Relaxed crystal structures

SrCa2O3 (P-3m1), relaxed in r2SCAN+rVV10:
{"group": "P-3m1", "cell": {"a": 3.461, "c": 8.504}, "sites": [["Sr", "1a", 0, 0, 0], ["Ca", "2d", "1/3", "2/3", 0.3402], ["O", "1b", 0, 0, 0.5], ["O", "2d", "1/3", "2/3", 0.8196]]}

Li2HfO3 (C2/m), relaxed in r2SCAN+rVV10:
{"group": "C2/m", "cell": {"a": 9.475, "b": 4.166, "c": 3.183, "beta": 91.02}, "sites": [["Li", "4i", 0.3437, 0, 0.4949], ["Hf", "2a", 0, 0, 0], ["O", "2b", 0, 0.5, 0], ["O", "4i", 0.142, 0, 0.5078]]}

K2ThO3 (C2/c), relaxed in r2SCAN+rVV10:
{"group": "C2/c", "cell": {"a": 6.386, "b": 11.086, "c": 12.594, "beta": 99.9}, "sites": [["K", "4c", 0.25, 0.25, 0], ["K", "4e", 0, 0.5856, 0.25], ["K", "8f", 0.2331, 0.4224, 0.4998], ["Th", "4e", 0, 0.2511, 0.25], ["Th", "4e", 0, 0.9186, 0.25], ["O", "8f", 0.0843, 0.085, 0.1503], ["O", "8f", 0.1559, 0.395, 0.1505], ["O", "8f", 0.1569, 0.2239, 0.6506]]}

Rb2ZrO3 (Pnma), relaxed in r2SCAN+rVV10:
{"group": "Pnma", "cell": {"a": 5.876, "b": 10.707, "c": 7.336}, "sites": [["Rb", "8d", 0.2428, 0.0871, 0.1071], ["Zr", "4c", 0.2608, 0.25, 0.6618], ["O", "4c", 0.287, 0.25, 0.4024], ["O", "8d", 0.0059, 0.1247, 0.7424]]}

Li2ZrO3 (C2/c), relaxed in r2SCAN+rVV10:
{"group": "C2/c", "cell": {"a": 5.371, "b": 9.342, "c": 9.905, "beta": 100.58}, "sites": [["Li", "4c", 0.25, 0.25, 0], ["Li", "4e", 0, 0.5851, 0.25], ["Li", "8f", 0.2275, 0.4237, 0.499], ["Zr", "4e", 0, 0.2482, 0.25], ["Zr", "4e", 0, 0.9165, 0.25], ["O", "8f", 0.113, 0.083, 0.1333], ["O", "8f", 0.1343, 0.4076, 0.1294], ["O", "8f", 0.1355, 0.2412, 0.6326]]}
